Relaxed structures from a DFT study of these cases:
- Fe on Ga's site with added H near the interface of amorphous Al2O3 on amorphous InGaZnO4
- Fe on Ga's site near the interface of amorphous Al2O3 on amorphous InGaZnO4

They can include metastable forms and reference structures, such as a clean host or a free molecule. Learned potentials proposed many of the starting structures, and made any amorphous part.

A periodic cell (Al52FeGa19In20O158Zn20, net moment 5 μB), relaxed in r2SCAN:
270
Lattice="11 0 0 0 11 0 0 0 25.6374" pbc="T T T"
O 7.582 9.485 0.224
O 0.287 9.921 0.246
Ga 8.302 3.757 0.319
In 2.575 3.949 0.497
Zn 6.945 0.255 0.678
Zn 3.558 0.54 0.682
O 5.713 7.19 0.666
Ga 5.696 5.302 1.085
O 8.969 5.334 1.101
In 3.581 7.513 1.084
O 1.393 7.721 1.136
In 9.418 9.09 1.06
O 5.854 3.228 1.18
In 10.951 6.146 1.174
O 3.842 5.387 1.315
O 3.086 2.203 1.641
O 9.085 2.667 1.614
Zn 10.989 2.894 1.647
O 3.352 9.807 1.59
O 0.41 0.972 1.748
Zn 1.475 9.641 1.85
O 0.931 4.473 2.184
O 5.826 0.284 2.344
O 9.648 7.541 2.542
O 8.806 10.595 2.475
Ga 5.808 2.114 2.58
O 6.394 5.55 2.874
Zn 8.447 5.811 2.964
Ga 10.379 0.299 3.1
O 4.295 7.692 3.096
Ga 2.844 2.019 3.437
Zn 8.857 2.871 3.518
O 0.409 9.723 3.504
In 4.282 9.872 3.487
O 1.059 6.716 3.715
O 7.167 2.077 3.831
O 4.597 2.673 3.894
Zn 4.989 4.684 3.984
Ga 1.34 4.87 3.976
Ga 10.738 7.977 3.982
O 2.905 0.348 4.14
In 7.388 10.913 4.141
O 9.348 4.549 4.265
Zn 2.88 7.116 4.294
In 6.031 7.315 4.303
O 1.631 3 4.362
O 6.038 9.378 4.449
O 10.106 1.461 4.499
O 3.205 5.18 4.57
O 7.924 6.89 5.019
Zn 1.614 10.182 5.044
O 2.972 8.831 5.145
Ga 5.702 2.407 5.515
O 6.165 4.215 5.541
O 8.767 10.058 5.5
Zn 0.114 2.946 5.662
O 10.649 8.116 5.781
O 6.563 0.87 5.943
O 0.843 4.899 5.898
In 8.274 4.981 5.975
O 5.044 6.818 6.129
In 2.782 4.033 6.384
In 9.769 0.539 6.512
O 4.123 2.311 6.59
In 8.663 8.234 6.618
Zn 0.279 6.523 6.74
O 0.828 10.739 6.732
O 9.706 2.626 7.029
In 3.874 8.282 6.965
Zn 2.718 0.915 7.121
O 1.478 2.514 7.174
O 4.126 10.379 7.339
Zn 5.639 5.381 7.369
O 9.4 6.289 7.397
O 1.738 7.67 7.61
In 6.333 10.813 7.684
O 7.419 4.426 7.804
O 7.015 8.801 7.809
Ga 0.8 9.281 7.896
O 3.985 4.498 8.031
O 8.416 0.407 8.158
In 8.07 2.55 8.52
O 6.057 1.874 8.639
Ga 4.389 2.702 8.555
O 10.095 9.026 8.601
In 0.232 3.032 8.799
Zn 8.53 5.507 9.035
O 3.305 1.161 9.127
O 4.169 8.309 9.094
O 5.909 6.111 9.247
Ga 3.851 10.207 9.253
O 1.926 9.748 9.355
O 10.928 1.089 9.509
Zn 2.224 7.567 9.575
O 9.433 3.802 9.65
In 6.297 8.139 9.678
O 5.677 10.392 9.823
O 1.686 3.86 10.007
In 9.329 10.935 10.017
Zn 1.62 0.505 10.122
Ga 9.973 7.894 10.123
O 8.305 7.061 10.224
Ga 4.681 5.273 10.311
O 4.538 3.405 10.378
O 0.464 6.902 10.367
Zn 6.085 1.28 10.554
O 8.04 1.521 10.59
O 3.147 6.332 10.738
Ga 2.886 2.986 11.194
O 9.751 9.361 11.291
In 1.202 5.298 11.582
O 2.168 1.386 11.699
In 9.183 2.853 11.728
O 3.385 9.429 11.813
Fe 4.19 7.521 11.915
O 5.449 5.928 11.977
Zn 7.528 6.284 11.967
O 5.936 8.499 11.951
O 5.21 1.232 12.241
O 10.958 3.665 12.265
O 8.127 4.543 12.393
Zn 5.04 10.328 12.382
O 2.844 4.213 12.539
O 10.107 1.057 12.739
Ga 0.925 1.28 13.034
Ga 9.803 8.943 13.094
O 8.32 7.744 13.221
Ga 2.291 9.17 13.3
Zn 4.366 4.909 13.399
O 0.565 8.294 13.391
O 3.276 7.375 13.484
O 0.604 5.62 13.625
Ga 5.93 2.049 13.683
O 7.786 2.191 13.759
Ga 6.702 8.441 13.753
O 1.518 10.773 13.919
O 5.878 3.855 14.009
Al 0.069 4.006 14.054
Al 7.756 4.069 14.051
O 6.269 10.198 14.061
O 0.987 2.518 14.34
Al 0.667 7 14.621
O 9.498 9.942 14.587
In 9.315 1.075 14.775
O 9.443 3.817 14.837
O 7.476 5.593 15.029
O 3.127 9.252 15.079
O 5.748 7.622 15.216
O 4.135 5.716 15.32
Al 3.66 7.529 15.321
O 5.327 1.461 15.373
O 10.226 7.251 15.587
O 1.989 6.797 15.725
Al 1.96 10.454 15.651
Al 6.197 10.94 15.663
O 3.082 3.418 15.831
Al 5.835 5.703 15.813
Al 8.666 6.5 16.027
Al 1.418 2.536 16.081
O 0.676 4.283 16.079
Al 2.462 5.068 16.072
Al 9.845 8.985 16.052
O 7.838 0.32 16.218
O 2.26 1.014 16.313
Al 4.605 2.773 16.409
O 8.206 8.249 16.359
O 0.48 9.677 16.373
O 10.539 1.884 16.472
Al 9.827 3.588 16.66
O 5.752 4.115 16.766
O 5.542 9.761 16.79
Al 6.529 8.229 16.926
O 8.08 2.822 17.235
O 8.937 5.162 17.186
O 3.966 7.68 17.286
O 6.648 6.402 17.364
Al 7.287 4.34 17.615
O 2.741 10.174 17.693
Al 7.907 1.164 17.771
O 2.528 5.231 17.847
Al 4.205 9.324 17.848
O 4.306 1.952 17.93
Al 2.644 1.07 18.147
O 1.547 2.598 18.061
Al 0.994 9.598 18.086
Al 2.743 6.892 18.334
O 10.324 3.529 18.495
O 6.493 0.546 18.645
Al 10.892 1.805 18.638
Al 1.161 4.324 18.634
O 1.383 7.962 18.566
O 10.197 9.11 18.567
O 6.753 8.515 18.71
O 0.881 0.222 18.832
O 9.329 0.828 18.759
O 0.124 5.764 18.89
Al 7.21 6.799 19.142
Al 9.464 5.06 19.213
O 7.475 4.753 19.328
O 8.948 6.848 19.335
Al 10.701 7.454 19.279
Al 5.128 1.529 19.471
O 4.559 9.358 19.634
Al 9.484 10.316 19.66
Al 6.39 9.982 19.79
O 3.345 0.905 19.889
O 3.468 6.753 19.946
O 1.882 4.26 20.343
O 5.958 6.402 20.349
O 0.451 1.933 20.449
O 6 2.815 20.457
O 7.998 10.188 20.516
Al 0.979 0.217 20.721
Al 4.852 7.776 20.745
Al 6.165 4.637 20.786
O 5.574 0.365 20.88
O 9.779 4.72 20.944
O 2.074 9.774 20.854
Al 3.764 10.489 20.948
O 0.114 7.492 21.008
Al 2.958 5.488 21.059
O 10.449 10.386 21.09
Al 1.305 3.015 21.477
O 6.206 8.789 21.464
O 4.386 4.586 21.635
Al 6.604 1.669 21.823
Al 0.064 5.795 21.815
Al 1.671 8.187 21.778
O 3.621 8.251 22.013
Al 7.596 9.625 22.142
O 1.834 6.292 22.16
O 8.273 2.349 22.255
O 7.197 4.865 22.303
Al 8.881 4.204 22.392
O 1.007 0.486 22.539
O 2.7 2.47 22.5
O 0.444 3.987 22.643
O 3.874 10.944 22.763
Al 4.151 3.384 22.919
Al 10.615 10.255 22.878
O 6.99 0.11 23.013
O 9.066 9.087 22.997
O 5.619 2.413 23.13
O 9.793 5.95 23.094
Al 2.477 0.869 23.312
O 0.774 8.871 23.282
O 5.033 6.441 23.613
Al 4.151 7.911 23.64
Al 6.587 5.763 23.715
Al 5.354 10.833 23.747
Al 9.284 7.472 23.769
Al 8.713 1.733 23.878
O 10.006 0.54 24.195
O 9.319 3.551 24.211
O 7.586 7.17 24.2
Al 0.105 3.945 24.337
O 5.365 9.127 24.258
O 4.064 3.485 24.688
O 2.834 8.049 24.771
O 2.155 0.544 24.972
Al 5.719 2.654 25.025
Al 1.051 8.401 25.019
O 6.698 4.609 25.101
O 5.202 0.819 25.231
O 7.509 1.958 25.185
O 0.999 5.16 25.221
O 10.272 7.672 25.235
Al 6.564 8.225 25.21
O 0.591 2.586 25.352
Al 0.45 0.752 25.512

A periodic cell (Al52FeGa19In20O158Zn20, charge +1, net moment 2 μB), relaxed in r2SCAN:
270
Lattice="11 0 0 0 11 0 0 0 25.6374" pbc="T T T"
O 7.581 9.491 0.224
O 0.283 9.923 0.242
Ga 8.307 3.762 0.319
In 2.58 3.953 0.506
Zn 6.955 0.264 0.686
Zn 3.555 0.547 0.679
O 5.708 7.195 0.662
Ga 5.699 5.309 1.082
O 8.975 5.336 1.107
In 3.58 7.519 1.086
O 1.394 7.727 1.141
In 9.417 9.094 1.056
O 5.851 3.235 1.179
In 10.957 6.146 1.174
O 3.844 5.391 1.331
O 9.09 2.668 1.613
Zn 10.995 2.896 1.644
O 3.347 9.827 1.608
O 0.416 0.972 1.747
O 3.09 2.203 1.655
Zn 1.469 9.653 1.844
O 0.939 4.473 2.19
O 5.834 0.296 2.36
O 9.648 7.551 2.541
O 8.798 10.61 2.464
Ga 5.798 2.128 2.579
O 6.393 5.56 2.873
Zn 8.45 5.821 2.964
Ga 10.371 0.31 3.094
O 4.294 7.705 3.098
Ga 2.84 2.025 3.449
Zn 8.859 2.885 3.511
O 0.404 9.735 3.504
In 4.274 9.887 3.501
O 1.049 6.71 3.717
O 7.159 2.111 3.835
O 4.593 2.691 3.901
Zn 4.974 4.704 3.965
Ga 1.334 4.869 3.988
Ga 10.742 7.986 3.973
In 7.377 10.931 4.123
O 2.92 0.372 4.202
O 9.365 4.555 4.268
Zn 2.869 7.119 4.268
In 6.029 7.327 4.297
O 1.63 3.007 4.377
O 10.107 1.472 4.498
O 6.03 9.393 4.468
O 3.201 5.19 4.594
O 7.927 6.889 4.996
Zn 1.594 10.192 5.044
O 2.942 8.829 5.137
Ga 5.72 2.439 5.5
O 6.159 4.253 5.54
O 8.768 10.074 5.474
Zn 0.127 2.951 5.672
O 10.658 8.126 5.778
O 6.583 0.907 5.942
O 0.849 4.911 5.927
In 8.285 4.987 5.968
O 5.045 6.827 6.129
In 2.791 4.066 6.42
In 9.768 0.549 6.493
O 4.157 2.365 6.622
In 8.665 8.239 6.559
O 0.829 10.752 6.745
Zn 0.278 6.539 6.753
In 3.839 8.271 6.941
O 9.728 2.633 7.047
Zn 2.752 0.935 7.076
O 1.508 2.527 7.195
Zn 5.648 5.363 7.326
O 4.144 10.378 7.307
O 9.386 6.311 7.401
O 1.727 7.682 7.647
In 6.35 10.819 7.65
O 7.023 8.811 7.735
O 7.426 4.409 7.793
Ga 0.804 9.3 7.91
O 8.424 0.412 8.148
O 3.993 4.527 8.111
In 8.07 2.543 8.528
Ga 4.404 2.69 8.588
O 10.105 9.064 8.635
O 6.06 1.845 8.683
In 0.222 3.055 8.791
Zn 8.52 5.508 9.028
O 3.33 1.137 9.114
O 4.166 8.297 9.066
O 5.911 6.094 9.219
Ga 3.874 10.206 9.203
O 1.949 9.76 9.376
O 10.933 1.124 9.536
Zn 2.214 7.64 9.644
In 6.293 8.114 9.554
O 9.42 3.814 9.665
O 5.704 10.318 9.82
O 1.67 3.901 10.013
In 9.352 10.929 9.998
Zn 1.64 0.549 10.082
Ga 9.956 7.91 10.131
Ga 4.582 5.277 10.186
O 8.27 7.093 10.212
O 4.504 3.41 10.409
O 0.444 6.916 10.381
Zn 6.109 1.193 10.575
O 8.049 1.498 10.592
O 3.154 6.403 10.809
Ga 2.851 3.018 11.22
O 9.745 9.369 11.309
In 1.125 5.299 11.589
O 2.176 1.389 11.696
In 9.16 2.842 11.735
O 5.375 5.976 11.903
O 3.391 9.236 11.859
Zn 7.547 6.317 11.965
Fe 4.261 7.463 11.956
O 5.802 8.435 12.136
O 5.201 1.175 12.248
O 10.954 3.61 12.275
O 8.116 4.569 12.385
Zn 4.983 10.295 12.482
O 2.777 4.245 12.566
O 10.093 1.026 12.751
Ga 0.905 1.296 13.012
Ga 9.786 8.983 13.113
O 8.305 7.775 13.216
Ga 2.21 9.187 13.269
Zn 4.33 4.899 13.397
O 3.43 7.195 13.396
O 0.555 8.283 13.389
O 0.454 5.638 13.593
Ga 5.922 2.043 13.667
O 7.777 2.197 13.731
Ga 6.718 8.437 13.856
O 1.542 10.793 13.902
O 5.862 3.861 13.96
Al 7.746 4.077 14.04
Al 0.053 3.993 14.072
O 6.283 10.2 14.1
O 0.979 2.505 14.339
Al 0.608 6.985 14.623
O 9.509 9.94 14.631
In 9.312 1.081 14.782
O 9.421 3.783 14.843
O 7.473 5.603 15.02
O 3.117 9.18 14.974
O 4.157 5.696 15.349
Al 3.711 7.506 15.35
O 5.728 7.615 15.259
O 5.334 1.466 15.366
O 2.021 6.77 15.593
O 10.223 7.253 15.649
Al 2.002 10.436 15.639
Al 6.204 10.953 15.694
O 3.089 3.411 15.817
Al 5.85 5.687 15.838
O 0.679 4.288 16.031
Al 1.424 2.526 16.072
Al 2.465 5.056 16.054
Al 8.651 6.499 16.054
Al 9.85 8.993 16.122
O 7.847 0.326 16.231
O 2.281 1.009 16.291
O 8.18 8.256 16.337
O 0.52 9.66 16.342
Al 4.608 2.768 16.406
O 10.55 1.881 16.48
Al 9.817 3.573 16.667
O 5.774 4.097 16.761
O 5.535 9.757 16.797
Al 6.527 8.227 16.952
O 8.93 5.146 17.187
O 8.09 2.808 17.257
O 3.943 7.679 17.283
O 6.658 6.396 17.374
Al 7.293 4.318 17.639
O 2.758 10.159 17.635
Al 7.915 1.155 17.791
O 2.509 5.245 17.822
O 4.317 1.948 17.924
Al 4.213 9.316 17.871
O 1.56 2.6 18.041
Al 2.655 1.07 18.132
Al 1.013 9.597 18.055
Al 2.743 6.886 18.358
O 10.338 3.527 18.49
O 10.181 9.108 18.486
O 6.496 0.533 18.646
Al 10.904 1.797 18.623
Al 1.165 4.319 18.638
O 1.384 7.965 18.553
O 6.752 8.506 18.721
O 0.905 0.214 18.806
O 9.345 0.816 18.758
O 0.129 5.763 18.877
Al 9.472 5.058 19.214
Al 7.214 6.788 19.159
O 7.482 4.754 19.34
O 8.954 6.851 19.319
Al 10.705 7.45 19.261
Al 5.133 1.522 19.473
O 4.559 9.347 19.642
Al 9.488 10.297 19.643
Al 6.392 9.975 19.807
O 3.354 0.888 19.871
O 3.472 6.743 19.955
O 1.888 4.255 20.339
O 0.467 1.924 20.428
O 5.959 6.395 20.358
O 6.003 2.81 20.455
O 8.009 10.178 20.514
Al 0.991 0.207 20.706
Al 6.162 4.63 20.802
Al 4.857 7.768 20.764
O 2.084 9.768 20.844
O 5.577 0.361 20.88
O 9.784 4.722 20.941
O 0.121 7.493 20.988
Al 3.771 10.486 20.955
Al 2.958 5.48 21.072
O 10.469 10.357 21.061
Al 1.302 3.008 21.474
O 6.213 8.79 21.462
O 4.387 4.579 21.641
Al 6.609 1.668 21.829
Al 0.063 5.8 21.813
Al 1.673 8.187 21.776
O 3.622 8.251 22.018
Al 7.602 9.626 22.146
O 1.83 6.292 22.159
O 8.277 2.351 22.256
O 7.201 4.865 22.308
Al 8.887 4.207 22.395
O 1.007 0.483 22.521
O 2.699 2.466 22.496
O 0.442 3.984 22.638
O 3.876 10.945 22.763
Al 4.148 3.378 22.926
Al 10.62 10.252 22.863
O 6.991 0.111 23.011
O 9.074 9.089 22.992
O 5.618 2.41 23.133
O 9.793 5.956 23.087
Al 2.473 0.865 23.307
O 0.778 8.87 23.276
O 5.035 6.446 23.603
Al 4.152 7.914 23.647
Al 6.591 5.768 23.717
Al 9.287 7.474 23.77
Al 5.355 10.838 23.753
Al 8.719 1.738 23.879
O 10.012 0.543 24.184
O 9.325 3.556 24.212
O 7.588 7.177 24.2
Al 0.113 3.945 24.337
O 5.366 9.131 24.257
O 4.064 3.484 24.693
O 2.835 8.054 24.776
O 2.153 0.541 24.967
Al 5.722 2.655 25.028
Al 1.051 8.404 25.017
O 6.703 4.617 25.104
O 5.205 0.821 25.239
O 7.513 1.964 25.185
O 1.004 5.16 25.222
O 10.276 7.672 25.234
Al 6.565 8.232 25.21
O 0.595 2.586 25.351
Al 0.449 0.753 25.508

A periodic cell (Al52FeGa19In20O158Zn20, charge +2, net moment 1 μB), relaxed in r2SCAN:
270
Lattice="11 0 0 0 11 0 0 0 25.6374" pbc="T T T"
Ga 8.279 3.722 0.102
O 7.586 9.457 0.201
O 0.284 9.888 0.224
In 2.608 3.961 0.494
Zn 6.83 0.129 0.74
Zn 3.511 0.544 0.68
O 5.733 7.182 0.667
In 9.421 9.073 1.044
Ga 5.703 5.294 1.091
In 3.61 7.528 1.077
O 1.421 7.713 1.129
O 5.804 3.207 1.164
O 8.998 5.202 1.176
In 0.02 6.13 1.215
O 3.853 5.395 1.321
Zn 0.103 2.863 1.608
O 9.144 3.003 1.622
O 3.344 9.816 1.603
O 0.269 0.949 1.69
O 3.007 2.195 1.656
Zn 1.468 9.629 1.827
O 0.955 4.455 2.208
O 5.768 0.277 2.383
O 9.649 7.496 2.518
O 8.771 10.575 2.457
Ga 5.828 2.117 2.58
O 6.402 5.539 2.874
Ga 10.346 0.257 3.112
Zn 8.432 5.83 3.051
O 4.306 7.699 3.095
Ga 2.854 2.026 3.469
O 0.398 9.704 3.483
In 4.259 9.877 3.512
Zn 8.911 2.88 3.581
O 7.246 2.042 3.738
O 1.056 6.692 3.677
O 4.62 2.668 3.902
Zn 4.992 4.694 3.989
Ga 1.347 4.856 4.006
Ga 10.741 7.951 3.963
In 7.372 10.91 4.143
O 2.89 0.356 4.181
O 9.385 4.563 4.297
Zn 2.874 7.104 4.257
In 6.021 7.324 4.32
O 1.638 2.999 4.4
O 10.125 1.461 4.484
O 6.018 9.387 4.489
O 3.213 5.179 4.596
O 7.928 6.87 4.992
Zn 1.582 10.171 5.046
O 2.935 8.813 5.128
O 6.181 4.216 5.539
O 8.784 10.079 5.481
Ga 5.664 2.432 5.553
Zn 0.142 2.953 5.702
O 10.651 8.104 5.757
O 6.573 0.919 5.924
O 0.857 4.926 5.93
In 8.301 4.969 6.006
O 5.036 6.81 6.138
In 2.781 4.084 6.449
In 9.768 0.56 6.516
O 4.114 2.358 6.632
In 8.673 8.24 6.574
O 0.83 10.752 6.744
Zn 0.28 6.546 6.778
In 3.835 8.272 6.943
O 9.696 2.652 7.023
Zn 2.714 0.932 7.105
O 1.486 2.545 7.22
O 4.135 10.379 7.305
Zn 5.651 5.374 7.358
O 9.387 6.308 7.411
O 1.723 7.693 7.648
In 6.343 10.82 7.643
O 7.013 8.806 7.723
O 7.413 4.422 7.817
Ga 0.804 9.312 7.932
O 3.999 4.523 8.114
O 8.412 0.416 8.153
In 8.058 2.548 8.54
Ga 4.389 2.692 8.61
O 10.097 9.059 8.626
O 6.047 1.848 8.67
In 0.214 3.067 8.824
O 3.322 1.137 9.117
Zn 8.514 5.516 9.052
O 4.164 8.298 9.062
O 5.91 6.101 9.245
Ga 3.872 10.205 9.206
O 1.948 9.764 9.388
O 10.929 1.106 9.489
Zn 2.22 7.637 9.65
In 6.294 8.125 9.561
O 9.411 3.815 9.67
O 5.707 10.321 9.806
O 1.673 3.916 10.023
In 9.343 10.941 10.018
Zn 1.63 0.552 10.09
Ga 9.959 7.919 10.139
Ga 4.596 5.281 10.229
O 8.271 7.106 10.218
O 4.5 3.413 10.423
O 0.445 6.919 10.377
Zn 6.101 1.19 10.571
O 8.038 1.51 10.59
O 3.159 6.409 10.822
Ga 2.845 3.029 11.236
O 9.752 9.377 11.314
In 1.121 5.311 11.604
O 2.165 1.399 11.693
In 9.144 2.844 11.756
O 5.374 5.977 11.933
O 3.4 9.242 11.85
Zn 7.558 6.331 11.98
Fe 4.265 7.47 11.964
O 5.81 8.438 12.131
O 5.197 1.176 12.243
O 10.947 3.613 12.275
O 8.111 4.578 12.39
Zn 4.979 10.298 12.496
O 2.772 4.254 12.58
O 10.085 1.017 12.737
Ga 0.895 1.292 13.008
Ga 9.793 8.995 13.126
O 8.314 7.784 13.222
Ga 2.216 9.173 13.261
Zn 4.329 4.894 13.413
O 3.412 7.214 13.396
O 0.556 8.28 13.388
O 0.448 5.639 13.604
Ga 5.926 2.042 13.66
O 7.782 2.198 13.72
Ga 6.724 8.441 13.859
O 1.543 10.787 13.88
O 5.863 3.857 13.966
Al 7.741 4.082 14.045
Al 0.046 3.992 14.074
O 6.283 10.202 14.096
O 0.961 2.495 14.34
Al 0.607 6.99 14.631
O 9.518 9.942 14.652
In 9.311 1.078 14.783
O 9.415 3.781 14.848
O 7.473 5.608 15.024
O 3.127 9.19 14.971
O 4.158 5.702 15.344
Al 3.712 7.513 15.348
O 5.728 7.62 15.259
O 5.333 1.467 15.357
O 2.024 6.775 15.597
Al 2 10.442 15.611
O 10.23 7.255 15.667
Al 6.201 10.956 15.688
O 3.087 3.411 15.805
Al 5.849 5.696 15.84
O 0.679 4.283 16.036
Al 2.466 5.057 16.047
Al 1.424 2.523 16.067
Al 8.657 6.501 16.053
O 7.839 0.333 16.23
Al 9.858 8.995 16.154
O 2.281 1.004 16.282
O 8.18 8.254 16.337
O 0.541 9.657 16.33
Al 4.609 2.773 16.392
O 10.547 1.875 16.486
Al 9.815 3.571 16.669
O 5.771 4.102 16.759
O 5.543 9.763 16.801
Al 6.53 8.23 16.952
O 8.929 5.146 17.19
O 8.085 2.811 17.265
O 3.951 7.685 17.283
O 6.653 6.4 17.38
Al 7.29 4.323 17.634
O 2.772 10.168 17.651
Al 7.912 1.157 17.789
O 2.517 5.241 17.816
O 4.316 1.946 17.907
Al 4.223 9.32 17.872
O 1.564 2.588 18.038
Al 1.034 9.595 18.038
Al 2.662 1.062 18.119
Al 2.751 6.883 18.347
O 10.174 9.097 18.434
O 10.341 3.518 18.488
O 1.389 7.961 18.54
Al 10.903 1.788 18.611
Al 1.171 4.31 18.623
O 6.495 0.534 18.66
O 6.758 8.512 18.726
O 0.9 0.202 18.805
O 9.341 0.807 18.754
O 0.134 5.75 18.878
Al 9.476 5.047 19.215
Al 7.224 6.792 19.152
Al 10.714 7.44 19.237
O 7.475 4.761 19.338
O 8.964 6.845 19.322
Al 5.122 1.519 19.451
Al 9.493 10.277 19.614
O 4.577 9.36 19.651
Al 6.404 9.984 19.806
O 3.385 0.876 19.865
O 3.487 6.742 19.945
O 1.903 4.245 20.323
O 0.467 1.908 20.428
O 5.973 2.841 20.414
O 5.976 6.416 20.37
O 8.023 10.16 20.51
Al 0.978 0.193 20.699
Al 6.164 4.653 20.781
Al 4.862 7.776 20.756
O 2.084 9.763 20.838
O 5.621 0.382 20.918
O 9.781 4.683 20.939
O 0.14 7.487 20.958
O 10.47 10.319 21.038
Al 3.762 10.471 20.955
Al 2.967 5.473 21.057
Al 1.305 3.006 21.457
O 6.206 8.809 21.487
O 4.394 4.576 21.649
Al 6.58 1.741 21.747
Al 0.073 5.79 21.787
Al 1.68 8.165 21.753
O 3.626 8.258 22.004
O 1.845 6.288 22.142
Al 7.632 9.585 22.13
O 8.244 2.301 22.254
O 7.196 4.828 22.296
Al 8.887 4.156 22.395
O 0.992 0.442 22.525
O 2.697 2.433 22.475
O 0.476 3.991 22.628
Al 10.628 10.192 22.835
O 3.878 10.933 22.762
Al 4.139 3.349 22.904
O 9.829 5.987 23.043
O 9.087 9.046 22.974
O 7.108 0.093 23.102
O 5.603 2.348 23.124
Al 2.459 0.843 23.3
O 0.778 8.822 23.269
O 5.057 6.467 23.605
Al 4.158 7.925 23.63
Al 6.595 5.754 23.688
Al 5.368 10.841 23.73
Al 8.457 1.339 23.763
Al 9.311 7.452 23.766
O 9.946 0.435 24.145
O 9.312 3.695 24.169
O 7.614 7.136 24.204
O 5.385 9.135 24.241
Al 0.094 3.936 24.313
O 4.058 3.452 24.673
O 2.852 8.054 24.77
O 2.124 0.532 24.962
Al 5.69 2.616 25.035
Al 1.063 8.373 25.007
O 6.679 4.611 25.092
O 5.2 0.789 25.243
O 7.522 1.945 25.184
O 1.008 5.116 25.244
Al 6.569 8.196 25.178
O 0.513 2.539 25.3
O 10.274 7.62 25.26
Al 0.389 0.717 25.449
